Relaxed structures: MoSSe on PbBi2Te4

In the stack, the two sheets are strained by up to about 3% to share a cell.

The stack (Bi8Mo7Pb4S7Se7Te16), relaxed in r2SCAN+rVV10:
49
Lattice="8.7162 0 0 -4.3581 7.5484 0 0 0 32.1566" pbc="T T F"
Te 2.179 1.258 6.939
Te 6.537 1.258 6.939
Te 0 5.032 6.939
Te 4.358 5.032 6.939
Bi 0 2.516 8.648
Bi 4.358 2.516 8.648
Bi -2.179 6.29 8.648
Bi 2.179 6.291 8.648
Te 0 0 10.705
Te 4.358 0 10.705
Te -2.179 3.775 10.706
Te 2.179 3.774 10.705
Pb 2.179 1.258 12.664
Pb 6.538 1.257 12.664
Pb 0 5.032 12.664
Pb 4.358 5.033 12.663
Te 0.002 2.513 14.63
Te 4.355 2.515 14.625
Te -2.178 6.29 14.63
Te 2.18 6.294 14.631
Bi 0.001 0 16.688
Bi 4.359 0.005 16.68
Bi 2.183 3.77 16.677
Bi 6.532 3.773 16.673
Te 2.18 1.267 18.4
Te 6.545 1.26 18.397
Te -0.01 5.028 18.37
Te 4.36 5.026 18.4
Se 5.282 0.883 21.961
Se -0.308 1.97 21.951
Se 2.8 3.05 21.95
Se 5.92 4.123 21.95
Se 0.315 5.206 21.982
Se 3.414 6.288 21.956
Se -2.179 7.349 21.959
Mo 0.31 0.171 23.63
Mo 3.419 1.249 23.632
Mo 6.535 2.324 23.628
Mo 0.935 3.404 23.638
Mo 4.047 4.485 23.625
Mo -1.559 5.559 23.642
Mo 1.555 6.643 23.646
S 5.286 0.894 25.141
S -0.315 1.965 25.137
S 2.804 3.049 25.135
S 5.909 4.117 25.136
S 0.311 5.2 25.149
S 3.429 6.281 25.138
S -2.183 7.361 25.141
